Relaxed structures: P21/c Ba2Bi2O5(100) on P21/m ZrSe3(101)

2 cells of Ba2Bi2O5(100) on 2 of ZrSe3(101), with [010] along [010]; the film is strained by −0.3% and −4.7% in the plane and +1.8% along its normal. The learned potential PET-MAD placed the film on the substrate, for up to three pairs of terminations. DFT then relaxed up to 6 Å on each side of the interface, with the rest of the substrate held and the rest of the film rigid, and the same atoms of each slab alone.

The interface (24 Ba, 24 Bi, 60 O, 60 Se and 20 Zr atoms), relaxed in r2SCAN+rVV10:
188
Lattice="7.522 0 0 0 11.5676 0 0 0 57.6" pbc="T T F"
Se 0.944 5.715 6.652
Se 4.705 5.715 6.652
Se 2.823 8.682 6.901
Se 6.584 8.682 6.901
Se 2.817 0.555 7.898
Se 6.578 0.555 7.898
Zr 0.94 10.082 8.186
Zr 4.701 10.082 8.186
Se 0.937 4.287 8.515
Se 4.698 4.287 8.515
Zr 2.82 6.308 8.555
Zr 6.581 6.308 8.555
Se 0.94 7.868 9.796
Se 4.701 7.868 9.796
Se 2.827 10.998 9.966
Se 6.588 10.998 9.966
Se 0.941 2.505 11.154
Se 4.702 2.505 11.154
Se 2.822 5.49 11.378
Se 6.583 5.49 11.378
Zr 0.94 7.11 12.532
Zr 4.701 7.11 12.532
Se 2.821 9.134 12.542
Se 6.582 9.134 12.542
Se 0.94 1.105 13.037
Se 4.701 1.105 13.037
Zr 2.821 3.129 13.047
Zr 6.582 3.129 13.047
Se 0.94 4.755 14.192
Se 4.701 4.755 14.192
Se 2.821 7.734 14.435
Se 6.582 7.734 14.435
Se 0.94 10.958 15.576
Se 4.701 10.958 15.576
Se 2.821 2.369 15.819
Se 6.582 2.369 15.819
Zr 0.94 3.995 16.964
Zr 4.701 3.995 16.964
Se 2.821 6.019 16.974
Se 6.582 6.019 16.974
Zr 2.821 0.013 17.479
Zr 6.582 0.013 17.479
Se 0.94 9.557 17.469
Se 4.701 9.557 17.469
Se 0.94 1.639 18.625
Se 4.701 1.639 18.625
Se 2.821 4.618 18.867
Se 6.582 4.618 18.867
Se 0.94 7.843 20.009
Se 4.701 7.843 20.009
Se 2.821 10.822 20.251
Se 6.582 10.822 20.251
Zr 0.94 0.88 21.397
Zr 4.701 0.88 21.397
Se 2.821 2.903 21.407
Se 6.582 2.903 21.407
Se 0.94 6.442 21.901
Se 4.701 6.442 21.901
Zr 2.821 8.466 21.912
Zr 6.582 8.466 21.912
Se 0.955 10.08 23.036
Se 4.675 10.081 23.042
Se 2.829 1.512 23.298
Se 6.587 1.56 23.322
Se 1.145 4.566 24.641
Se 2.83 7.683 24.689
Se 6.548 7.682 24.714
Se 5.098 4.723 25.038
Se 6.523 11.293 25.52
Zr 0.886 9.322 25.758
Zr 4.712 9.346 25.812
Se 2.787 11.363 25.818
Zr 2.83 5.488 26.397
Se 0.982 3.311 26.646
Se 4.441 3.308 26.826
Zr 6.658 5.157 27.277
Se 1.033 7.026 27.741
Se 2.735 9.922 27.671
Se 6.682 10.312 27.695
Se 4.631 7.071 27.782
O 6.668 4.568 29.118
O 6.985 9.526 29.835
Bi 6.506 1.601 30.056
Bi 4.443 4.567 30.202
Bi 6.633 7.464 30.211
Bi 4.685 10.133 30.335
O 5.344 2.901 31.258
O 5.625 0.181 31.394
O 0.516 1.734 31.396
O 2.831 4.39 31.6
O 5.33 5.781 31.652
O 0.551 7.362 31.724
O 5.303 8.652 31.728
O 3.028 10.43 31.663
Ba 0.325 4.505 31.81
Ba 3.001 1.571 32.015
Ba 3.03 7.281 32.036
Ba 0.532 10.211 32.012
Ba 6.788 1.537 33.911
Ba 4.114 4.423 33.949
Ba 6.749 7.287 33.947
Ba 4.138 10.16 34.008
O 1.664 0.132 34.289
O 1.707 2.987 34.326
O 6.672 4.367 34.312
O 1.679 5.884 34.312
O 1.706 8.792 34.314
O 4.254 1.523 34.363
O 4.239 7.296 34.399
O 6.658 10.238 34.36
Bi 2.646 1.327 35.685
Bi 0.704 4.229 35.681
Bi 2.646 7.111 35.685
Bi 0.704 10.013 35.681
O 7.319 2.402 36.632
O 3.556 5.293 36.639
O 7.319 8.185 36.632
O 3.556 11.077 36.639
Bi 6.415 0.565 37.584
Bi 4.477 3.468 37.586
Bi 6.415 6.349 37.584
Bi 4.477 9.252 37.586
O 0.483 0.422 38.902
O 2.898 3.3 38.908
O 0.483 6.206 38.902
O 2.898 9.084 38.908
O 5.4 1.768 38.965
O 5.501 4.666 38.968
O 5.4 7.551 38.965
O 5.501 10.45 38.968
Ba 2.998 0.347 39.331
Ba 0.379 3.237 39.328
Ba 2.998 6.13 39.331
Ba 0.379 9.021 39.328
Ba 6.747 0.272 41.285
Ba 4.125 3.167 41.29
Ba 6.747 6.056 41.285
Ba 4.125 8.951 41.29
O 1.624 4.626 41.647
O 1.624 10.41 41.647
O 4.229 0.198 41.71
O 1.722 1.74 41.652
O 6.639 3.085 41.708
O 4.229 5.982 41.71
O 1.722 7.524 41.652
O 6.639 8.869 41.708
Bi 2.646 0.04 43.033
Bi 0.704 2.942 43.029
Bi 2.646 5.824 43.033
Bi 0.704 8.726 43.029
O 7.319 1.114 43.98
O 3.556 4.006 43.986
O 7.319 6.898 43.98
O 3.556 9.79 43.986
Bi 4.477 2.181 44.933
Bi 6.415 5.062 44.931
Bi 4.477 7.964 44.933
Bi 6.415 10.845 44.931
O 0.5 4.864 46.227
O 0.5 10.648 46.227
O 5.438 0.49 46.321
O 2.914 2.013 46.273
O 5.488 3.401 46.305
O 5.438 6.274 46.321
O 2.914 7.796 46.273
O 5.488 9.185 46.305
Ba 0.39 1.971 46.666
Ba 3.009 4.886 46.728
Ba 0.39 7.755 46.666
Ba 3.009 10.67 46.728
Ba 6.749 4.856 48.548
Ba 6.749 10.64 48.548
Ba 4.235 1.892 48.701
Ba 4.235 7.676 48.701
O 1.774 0.543 48.944
O 1.774 6.327 48.944
O 6.735 1.844 49.057
O 4.269 4.69 49.109
O 6.735 7.628 49.057
O 4.269 10.473 49.109
O 1.413 3.575 49.188
O 1.413 9.359 49.188
Bi 0.936 1.826 50.344
Bi 0.936 7.61 50.344
Bi 2.782 4.588 50.522
Bi 2.782 10.372 50.522
O 3.121 2.563 50.936
O 3.121 8.347 50.936

The strained slab of P21/c Ba2Bi2O5(100) alone (24 Ba, 24 Bi and 60 O atoms), relaxed in r2SCAN+rVV10:
108
Lattice="7.522 0 0 0 11.5676 0 0 0 34.56" pbc="T T F"
O 6.844 3.889 6.655
O 6.847 9.674 6.656
Bi 6.537 1.853 7.073
Bi 6.538 7.638 7.072
Bi 4.678 4.606 7.257
Bi 4.678 10.389 7.258
O 5.142 2.849 8.395
O 5.145 8.634 8.396
O 0.494 1.755 8.489
O 2.948 4.615 8.547
O 0.495 7.537 8.488
O 2.948 10.395 8.548
O 5.522 0.113 8.643
O 5.524 5.897 8.642
Ba 0.457 4.542 8.898
Ba 0.456 10.325 8.899
Ba 2.97 1.56 9.046
Ba 2.971 7.346 9.046
Ba 6.751 1.54 10.871
Ba 4.13 4.441 10.92
Ba 6.751 7.324 10.871
Ba 4.13 10.225 10.921
O 1.664 0.146 11.258
O 1.707 3.025 11.282
O 6.655 4.409 11.313
O 1.664 5.93 11.258
O 1.707 8.809 11.282
O 6.655 10.193 11.314
O 4.247 1.553 11.367
O 4.247 7.336 11.367
Bi 2.639 1.347 12.655
Bi 0.697 4.249 12.651
Bi 2.639 7.131 12.655
Bi 0.697 10.032 12.651
O 7.312 2.421 13.602
O 3.549 5.313 13.609
O 7.312 8.205 13.602
O 3.549 11.096 13.609
Bi 6.409 0.585 14.554
Bi 4.47 3.487 14.556
Bi 6.409 6.368 14.554
Bi 4.47 9.271 14.556
O 0.477 0.442 15.872
O 5.394 1.787 15.935
O 2.892 3.32 15.879
O 5.495 4.686 15.938
O 0.477 6.225 15.872
O 5.394 7.571 15.935
O 2.892 9.104 15.879
O 5.495 10.47 15.938
Ba 2.991 0.366 16.301
Ba 0.373 3.256 16.299
Ba 2.991 6.15 16.301
Ba 0.373 9.04 16.299
Ba 6.741 0.291 18.255
Ba 4.118 3.186 18.26
Ba 6.741 6.075 18.255
Ba 4.118 8.97 18.26
O 1.716 1.759 18.622
O 1.618 4.645 18.617
O 1.716 7.543 18.622
O 1.618 10.429 18.617
O 4.223 0.217 18.68
O 6.633 3.104 18.678
O 4.223 6.001 18.68
O 6.633 8.888 18.678
Bi 2.639 0.059 20.003
Bi 0.697 2.961 19.999
Bi 2.639 5.843 20.003
Bi 0.697 8.745 19.999
O 7.312 1.134 20.95
O 7.312 6.917 20.95
O 3.549 4.025 20.956
O 3.549 9.809 20.956
Bi 4.47 2.2 21.903
Bi 6.409 5.081 21.901
Bi 4.47 7.984 21.903
Bi 6.409 10.865 21.901
O 2.907 2.032 23.243
O 0.494 4.883 23.197
O 2.907 7.816 23.243
O 0.494 10.667 23.197
O 5.432 0.51 23.291
O 5.482 3.42 23.275
O 5.432 6.294 23.291
O 5.482 9.204 23.275
Ba 0.383 1.99 23.636
Ba 0.383 7.774 23.636
Ba 3.003 4.905 23.698
Ba 3.003 10.689 23.698
Ba 6.742 4.875 25.518
Ba 6.742 10.659 25.518
Ba 4.229 1.912 25.671
Ba 4.229 7.695 25.671
O 1.767 0.563 25.914
O 1.767 6.347 25.914
O 6.728 1.864 26.027
O 6.728 7.647 26.027
O 4.262 4.709 26.079
O 4.262 10.493 26.079
O 1.407 3.594 26.158
O 1.407 9.378 26.158
Bi 0.929 1.845 27.314
Bi 0.929 7.629 27.314
Bi 2.776 4.608 27.492
Bi 2.776 10.392 27.492
O 3.114 2.583 27.906
O 3.114 8.366 27.906

The interface (24 Ba, 24 Bi, 60 O, 60 Se and 20 Zr atoms), relaxed in r2SCAN+rVV10:
188
Lattice="7.522 0 0 0 11.5676 0 0 0 61.44" pbc="T T F"
Se 0.943 6.15 6.746
Se 4.704 6.15 6.746
Se 0.938 4.423 8.353
Se 4.699 4.423 8.353
Zr 2.821 6.401 8.769
Zr 6.582 6.401 8.769
Se 0.94 8.044 9.733
Se 4.701 8.044 9.733
Se 0.936 2.537 11.042
Se 4.697 2.537 11.042
Se 2.819 5.499 11.353
Se 6.58 5.499 11.353
Zr 0.936 7.157 12.454
Zr 4.697 7.157 12.454
Se 2.813 9.156 12.484
Se 6.574 9.156 12.484
Se 0.943 1.106 12.896
Se 4.704 1.106 12.896
Zr 2.819 3.13 12.96
Zr 6.58 3.13 12.96
Se 0.94 4.755 14.109
Se 4.701 4.755 14.109
Se 2.821 7.734 14.351
Se 6.582 7.734 14.351
Se 0.94 10.958 15.493
Se 4.701 10.958 15.493
Se 2.821 2.369 15.735
Se 6.582 2.369 15.735
Zr 0.94 3.995 16.881
Zr 4.701 3.995 16.881
Se 2.821 6.019 16.891
Se 6.582 6.019 16.891
Zr 2.821 0.013 17.396
Zr 6.582 0.013 17.396
Se 0.94 9.557 17.386
Se 4.701 9.557 17.386
Se 0.94 1.639 18.541
Se 4.701 1.639 18.541
Se 2.821 4.618 18.784
Se 6.582 4.618 18.784
Se 0.94 7.843 19.925
Se 4.701 7.843 19.925
Se 2.821 10.822 20.168
Se 6.582 10.822 20.168
Zr 0.94 0.88 21.313
Zr 4.701 0.88 21.313
Se 2.821 2.903 21.323
Se 6.582 2.903 21.323
Se 0.94 6.442 21.818
Se 4.701 6.442 21.818
Zr 2.821 8.466 21.828
Zr 6.582 8.466 21.828
Se 0.94 10.092 22.974
Se 4.701 10.092 22.974
Se 2.821 1.503 23.216
Se 6.582 1.503 23.216
Se 0.94 4.727 24.358
Se 4.701 4.727 24.358
Se 2.821 7.706 24.6
Se 6.582 7.706 24.6
Zr 0.946 9.346 25.747
Zr 4.697 9.349 25.744
Se 6.585 11.357 25.727
Se 2.821 11.353 25.809
Zr 2.822 5.317 26.241
Se 0.93 3.328 26.252
Se 4.719 3.329 26.253
Zr 6.587 5.334 26.273
Se 4.699 6.989 27.347
Se 0.954 6.989 27.359
Se 2.821 9.928 27.69
Se 6.578 10.011 27.653
Se 2.825 4.46 28.901
Se 6.614 4.409 29.114
Zr 4.704 6.091 29.905
Zr 0.983 6.132 29.956
Se 6.595 8.159 30.069
Se 2.868 7.936 30.508
Se 6.559 6.787 31.966
Se 2.85 5.581 32.062
O 2.607 4.074 33.236
O 2.305 10.158 33.515
Bi 2.004 8.066 33.824
Bi 2.052 1.955 33.862
Bi 0.103 10.652 34.026
Bi 0.133 4.807 34.083
O 3.559 1.952 35.22
O 0.924 3.2 35.239
O 3.503 7.856 35.248
O 0.958 0.528 35.296
O 5.966 4.782 35.319
O 0.652 9.055 35.336
O 0.966 6.18 35.365
O 5.947 10.766 35.377
Ba 3.444 4.872 35.637
Ba 5.993 7.668 35.737
Ba 3.478 10.637 35.721
Ba 6.032 1.902 35.806
Ba 2.246 1.893 37.637
Ba 2.227 7.676 37.602
Ba 7.142 4.79 37.733
Ba 7.128 10.533 37.697
O 4.678 0.491 38.021
O 4.704 3.368 38.036
O 4.676 6.266 38.012
O 4.697 9.145 38.042
O 7.262 1.91 38.136
O 2.145 4.763 38.067
O 7.243 7.661 38.116
O 2.127 10.574 38.097
Bi 5.644 1.691 39.415
Bi 3.702 4.593 39.411
Bi 5.644 7.475 39.415
Bi 3.702 10.377 39.411
O 2.796 2.766 40.362
O 6.554 5.657 40.369
O 2.796 8.549 40.362
O 6.554 11.441 40.369
Bi 1.892 0.929 41.314
Bi 7.476 3.832 41.316
Bi 1.892 6.713 41.314
Bi 7.476 9.616 41.316
O 3.482 0.786 42.632
O 5.897 3.664 42.639
O 3.482 6.57 42.632
O 5.897 9.448 42.639
O 0.877 2.131 42.695
O 0.978 5.03 42.699
O 0.877 7.915 42.695
O 0.978 10.814 42.699
Ba 5.996 0.711 43.061
Ba 3.378 3.6 43.059
Ba 5.996 6.494 43.061
Ba 3.378 9.384 43.059
Ba 2.224 0.636 45.014
Ba 7.124 3.531 45.02
Ba 2.224 6.42 45.014
Ba 7.124 9.315 45.02
O 7.228 0.562 45.44
O 4.721 2.104 45.382
O 2.116 3.449 45.439
O 4.623 4.99 45.377
O 7.228 6.345 45.44
O 4.721 7.888 45.382
O 2.116 9.233 45.439
O 4.623 10.774 45.377
Bi 5.644 0.404 46.763
Bi 3.702 3.306 46.759
Bi 5.644 6.188 46.763
Bi 3.702 9.09 46.759
O 2.796 1.478 47.71
O 6.554 4.37 47.716
O 2.796 7.262 47.71
O 6.554 10.154 47.716
Bi 7.476 2.545 48.663
Bi 1.892 5.426 48.661
Bi 7.476 8.328 48.663
Bi 1.892 11.209 48.661
O 5.912 2.377 50.003
O 0.965 3.765 50.035
O 3.499 5.228 49.957
O 5.912 8.16 50.003
O 0.965 9.549 50.035
O 3.499 11.012 49.957
O 0.915 0.854 50.051
O 0.915 6.638 50.051
Ba 3.388 2.335 50.396
Ba 3.388 8.118 50.396
Ba 6.008 5.25 50.458
Ba 6.008 11.034 50.458
Ba 2.226 5.22 52.278
Ba 2.226 11.004 52.278
Ba 7.234 2.256 52.431
Ba 7.234 8.04 52.431
O 4.772 0.907 52.675
O 4.772 6.691 52.675
O 2.211 2.208 52.787
O 7.267 5.053 52.839
O 2.211 7.992 52.787
O 7.267 10.837 52.839
O 4.412 3.939 52.918
O 4.412 9.722 52.918
Bi 3.934 2.19 54.074
Bi 3.934 7.974 54.074
Bi 5.781 4.952 54.252
Bi 5.781 10.736 54.252
O 6.12 2.927 54.666
O 6.12 8.711 54.666
